Relaxed structures: P-3m1 Sb2Te(0001) on P6322 BaAl2O4(0001)

4 cells of Sb2Te(0001) on 3 of BaAl2O4(0001), with [2-1-10] along [1-100]; the film is strained by +4.0% and +4.0% in the plane and −6.4% along its normal. The learned potential PET-MAD placed the film on the substrate, for up to three pairs of terminations. DFT then relaxed up to 6 Å on each side of the interface, with the rest of the substrate held and the rest of the film rigid, and the same atoms of each slab alone.

The strained slab of P-3m1 Sb2Te(0001) alone (24 Sb and 12 Te atoms), relaxed in r2SCAN+rVV10:
36
Lattice="0 8.9779 0 -7.7751 -4.489 0 0 0 28" pbc="T T F"
Sb -5.151 0.031 6.763
Sb -1.264 2.276 6.761
Sb -5.152 4.521 6.763
Sb -1.264 6.765 6.763
Sb -6.449 -2.216 8.234
Sb -2.561 0.028 8.234
Sb -6.449 2.272 8.235
Sb -2.561 4.515 8.234
Sb -7.761 -0.002 10.486
Sb -3.873 2.243 10.486
Sb -7.761 4.487 10.486
Sb -3.873 6.732 10.485
Sb -5.173 -0.009 11.945
Sb -1.285 2.235 11.945
Sb -5.173 4.48 11.945
Sb -1.285 6.725 11.945
Te -6.473 -2.25 14.26
Te -2.585 -0.006 14.26
Te -6.473 2.239 14.26
Te -2.585 4.483 14.26
Sb -7.766 -0.004 15.86
Sb -3.878 2.241 15.86
Sb -7.766 4.485 15.86
Sb -3.878 6.73 15.86
Te -5.175 -0.004 17.695
Te -1.287 2.24 17.695
Te -5.175 4.485 17.695
Te -1.287 6.729 17.695
Sb -6.466 -2.249 19.579
Sb -2.578 -0.005 19.579
Sb -6.466 2.24 19.579
Sb -2.578 4.484 19.579
Te -7.764 -0.004 21.167
Te -3.876 2.24 21.167
Te -7.764 4.485 21.167
Te -3.876 6.729 21.167

The interface (30 Al, 15 Ba, 60 O, 24 Sb and 12 Te atoms), relaxed in r2SCAN+rVV10:
141
Lattice="0 8.9779 0 -7.7751 -4.489 0 0 0 50.4" pbc="T T F"
O -7.767 1.495 6.543
O -2.584 1.495 6.543
O -5.176 5.984 6.543
Ba -5.188 -0.001 6.803
Ba -0.005 -0.001 6.803
Ba -2.596 4.488 6.803
Al -5.183 -2.992 8.273
Al -2.592 1.497 8.273
Al 0 5.986 8.273
O -6.861 -2.911 8.849
O -4.269 1.578 8.849
O -1.677 6.066 8.849
O -4.279 -1.579 8.855
O -7.008 0.008 8.858
O -1.825 0.008 8.858
O -6.871 2.909 8.855
O -1.687 2.909 8.855
O -4.417 4.497 8.858
Al -2.593 -1.496 9.333
Al -5.184 2.993 9.333
Al -0.001 2.993 9.333
Ba -5.184 0.001 11.073
Ba -0.001 0.001 11.073
O -5.183 2.989 11.073
O 0 2.989 11.073
Ba -2.592 4.49 11.073
O -2.591 7.478 11.073
Al -2.592 -1.496 12.814
Al -5.183 2.993 12.814
Al 0 2.993 12.814
O -6.095 -1.579 13.291
O -3.361 0 13.291
O -6.095 1.579 13.291
O -0.911 1.579 13.291
O -3.503 2.91 13.291
O -5.952 4.489 13.291
O -0.769 4.489 13.291
O -3.503 6.068 13.291
O -0.911 7.399 13.291
Al -5.183 -2.993 13.769
Al -2.592 1.496 13.769
Al 0 5.985 13.769
O -5.183 -2.993 15.508
Ba -5.183 0 15.508
Ba 0 0 15.508
O -2.592 1.496 15.508
Ba -2.592 4.489 15.508
O 0 5.985 15.508
Al -5.183 -2.993 17.247
Al -2.592 1.496 17.247
Al 0 5.985 17.247
O -6.864 -2.91 17.725
O -4.272 -1.579 17.725
O -7.006 0 17.725
O -1.823 0 17.725
O -4.272 1.579 17.725
O -6.864 2.91 17.725
O -1.68 2.91 17.725
O -4.415 4.489 17.725
O -1.68 6.068 17.725
Al -2.592 -1.496 18.202
Al -5.183 2.993 18.202
Al 0 2.993 18.202
O -2.592 -1.496 19.942
Ba -5.183 0 19.942
Ba 0 0 19.942
O -5.183 2.993 19.942
O 0 2.993 19.942
Ba -2.592 4.489 19.942
Al -2.592 -1.496 21.681
Al -5.183 2.993 21.681
Al 0 2.993 21.681
O -6.095 -1.579 22.158
O -3.361 0 22.158
O -6.095 1.579 22.158
O -0.911 1.579 22.158
O -3.503 2.91 22.158
O -5.952 4.489 22.158
O -0.769 4.489 22.158
O -3.503 6.068 22.158
O -0.911 7.399 22.158
Al -5.184 -2.983 22.641
Al -7.765 1.491 22.642
Al -2.601 1.491 22.642
Ba -5.18 0 24.349
Ba -2.585 4.493 24.336
O -5.182 -2.835 24.376
O -7.638 1.389 24.376
O -2.746 1.423 24.377
Ba -7.767 -4.48 24.45
Al -5.145 -2.955 26.119
Al -7.754 1.458 26.118
Al -2.626 1.512 26.118
O -1.607 2.904 26.324
O -1.691 6.13 26.343
O -4.435 4.455 26.351
O -6.811 -2.893 26.607
O -1.837 0.037 26.592
O -6.858 2.877 26.57
O -4.228 -1.613 26.732
O -7.06 0.005 26.773
O -4.23 1.643 26.771
Al -5.197 3.034 26.878
Al -0.006 2.961 26.882
Al -2.542 7.498 26.872
Te -5.183 -0.002 29.463
Te -1.13 2.259 29.514
Te -5.266 4.331 29.512
Te -1.407 6.884 29.518
Sb -0.001 0.009 30.992
Sb -3.792 -2.017 31.183
Sb -7.644 -0.169 31.162
Sb -4.101 2.252 31.168
Te -6.527 -2.19 33.035
Te -2.62 -0.054 33.049
Te -6.42 2.247 33.037
Te -2.603 4.482 33.07
Sb -5.181 0.013 34.931
Sb -1.294 2.258 34.931
Sb -5.181 4.502 34.931
Sb -1.294 6.747 34.931
Te -3.887 -2.229 36.53
Te 0 0.015 36.53
Te -3.887 2.26 36.53
Te 0 4.504 36.53
Sb -6.478 -2.232 38.848
Sb -2.591 0.013 38.848
Sb -6.478 2.257 38.848
Sb -2.591 4.502 38.848
Sb -5.185 0.016 40.274
Sb -1.297 2.26 40.274
Sb -5.185 4.505 40.274
Sb -1.297 6.749 40.274
Sb -7.771 -4.468 42.52
Sb -3.883 -2.224 42.52
Sb -7.771 0.021 42.52
Sb -3.883 2.265 42.52
Sb -6.475 -2.226 43.953
Sb -2.587 0.018 43.953
Sb -6.475 2.263 43.953
Sb -2.587 4.507 43.953

The strained slab of P-3m1 Sb2Te(0001) alone (24 Sb and 12 Te atoms), relaxed in r2SCAN+rVV10:
36
Lattice="0 8.9779 0 -7.7751 -4.489 0 0 0 28" pbc="T T F"
Te -5.198 -0.011 6.793
Te -1.311 2.234 6.79
Te -5.199 4.478 6.788
Te -1.311 6.722 6.79
Sb -7.771 -4.472 8.379
Sb -3.884 -2.228 8.379
Sb -7.773 0.018 8.38
Sb -3.883 2.264 8.379
Te -6.497 -2.261 10.268
Te -2.61 -0.017 10.267
Te -6.497 2.229 10.268
Te -2.609 4.472 10.269
Sb -5.19 0.001 12.145
Sb -1.302 2.245 12.145
Sb -5.19 4.49 12.145
Sb -1.302 6.734 12.145
Te -3.895 -2.242 13.744
Te -0.008 0.003 13.744
Te -3.895 2.247 13.744
Te -0.008 4.492 13.744
Sb -6.486 -2.244 16.062
Sb -2.599 0 16.062
Sb -6.486 2.244 16.062
Sb -2.599 4.489 16.062
Sb -5.193 0.004 17.487
Sb -1.305 2.248 17.487
Sb -5.193 4.492 17.487
Sb -1.305 6.737 17.487
Sb -3.892 -2.236 19.734
Sb -0.004 0.008 19.734
Sb -3.892 2.253 19.734
Sb -0.004 4.497 19.734
Sb -6.483 -2.239 21.167
Sb -2.596 0.006 21.167
Sb -6.483 2.25 21.167
Sb -2.596 4.495 21.167

The interface (30 Al, 15 Ba, 60 O, 24 Sb and 12 Te atoms), relaxed in r2SCAN+rVV10:
141
Lattice="0 8.9779 0 -7.7751 -4.489 0 0 0 50.4" pbc="T T F"
Al -5.19 -2.994 6.586
Al -2.599 1.495 6.586
Al -0.007 5.984 6.586
O -6.856 -2.897 6.796
O -4.275 -1.601 6.816
O -7.033 0.004 6.804
O -1.85 0.004 6.804
O -4.264 1.592 6.796
O -6.867 2.888 6.816
O -1.684 2.888 6.816
O -4.442 4.493 6.804
O -1.673 6.081 6.796
Al -2.597 -1.498 7.236
Al -5.188 2.991 7.236
Al -0.005 2.991 7.236
O -7.771 -1.499 8.986
Ba -5.188 -0.001 8.97
Ba -0.004 -0.001 8.97
O -5.179 2.99 8.986
Ba -2.596 4.488 8.97
O -2.587 7.479 8.986
Al -2.592 -1.496 10.725
Al -5.183 2.993 10.725
Al 0 2.993 10.725
O -6.095 -1.579 11.202
O -3.361 0 11.202
O -6.095 1.579 11.202
O -0.911 1.579 11.202
O -3.503 2.91 11.202
O -5.952 4.489 11.202
O -0.769 4.489 11.202
O -3.503 6.068 11.202
O -0.911 7.399 11.202
Al -5.183 -2.993 11.679
Al -2.592 1.496 11.679
Al 0 5.985 11.679
O -5.183 -2.993 13.419
Ba -5.183 0 13.419
Ba 0 0 13.419
O -2.592 1.496 13.419
Ba -2.592 4.489 13.419
O 0 5.985 13.419
Al -5.183 -2.993 15.158
Al -2.592 1.496 15.158
Al 0 5.985 15.158
O -6.864 -2.91 15.635
O -4.272 -1.579 15.635
O -7.006 0 15.635
O -1.823 0 15.635
O -4.272 1.579 15.635
O -6.864 2.91 15.635
O -1.68 2.91 15.635
O -4.415 4.489 15.635
O -1.68 6.068 15.635
Al -2.592 -1.496 16.113
Al -5.183 2.993 16.113
Al 0 2.993 16.113
O -2.592 -1.496 17.852
Ba -5.183 0 17.852
Ba 0 0 17.852
O -5.183 2.993 17.852
O 0 2.993 17.852
Ba -2.592 4.489 17.852
Al -2.592 -1.496 19.591
Al -5.183 2.993 19.591
Al 0 2.993 19.591
O -6.095 -1.579 20.069
O -3.361 0 20.069
O -6.095 1.579 20.069
O -0.911 1.579 20.069
O -3.503 2.91 20.069
O -5.952 4.489 20.069
O -0.769 4.489 20.069
O -3.503 6.068 20.069
O -0.911 7.399 20.069
Al -5.183 -2.993 20.546
Al -2.592 1.496 20.546
Al 0 5.985 20.546
O -5.134 -2.893 22.312
Ba -5.137 -0.018 22.267
O -2.55 1.351 22.291
Ba -2.568 4.502 22.277
O -0.159 6.027 22.258
Ba -0.008 8.972 22.275
Al -2.563 1.44 24.038
Al -7.769 1.497 23.971
Al -5.134 5.992 24.071
O -6.967 -0.032 24.283
O -6.802 2.909 24.326
O -1.627 2.875 24.395
O -4.351 4.462 24.425
O -4.253 1.559 24.457
O -6.819 -2.935 24.567
O -1.614 6.099 24.626
O -1.831 -0.009 24.706
O -4.235 -1.639 24.757
Al -5.149 2.985 24.944
Al -7.738 -1.48 24.969
Al -2.555 7.461 25.235
Ba -2.446 4.373 26.519
Ba -5.499 0.208 26.592
Ba -7.549 4.334 26.576
O -5.354 2.946 26.664
O -0.024 3.369 26.661
O -2.335 7.293 27.018
Sb -2.919 -0.96 28.938
Sb -6.964 -2.88 29.591
Sb -7.049 1.464 29.62
Sb -3.183 3.59 29.767
Sb -4.316 6.041 30.87
Sb -0.564 8.263 30.856
Sb -4.507 1.381 31.046
Sb -0.566 3.734 31.143
Sb -5.715 3.592 33.173
Sb -5.762 -0.84 33.28
Sb -1.852 1.422 33.277
Sb -1.858 5.912 33.259
Sb -7.052 -3.083 34.712
Sb -3.165 -0.838 34.712
Sb -7.052 1.406 34.712
Sb -3.165 3.651 34.712
Te -4.464 1.41 37.027
Te -0.577 3.654 37.027
Te -4.464 5.899 37.027
Te -0.577 8.143 37.027
Sb -5.758 -0.833 38.626
Sb -1.87 1.412 38.626
Sb -5.758 3.656 38.626
Sb -1.87 5.901 38.626
Te -7.054 -3.078 40.462
Te -3.167 -0.833 40.462
Te -7.054 1.411 40.462
Te -3.167 3.655 40.462
Sb -4.457 1.411 42.346
Sb -0.57 3.655 42.346
Sb -4.457 5.9 42.346
Sb -0.57 8.144 42.346
Te -5.755 -0.833 43.934
Te -1.868 1.411 43.934
Te -5.755 3.656 43.934
Te -1.868 5.9 43.934
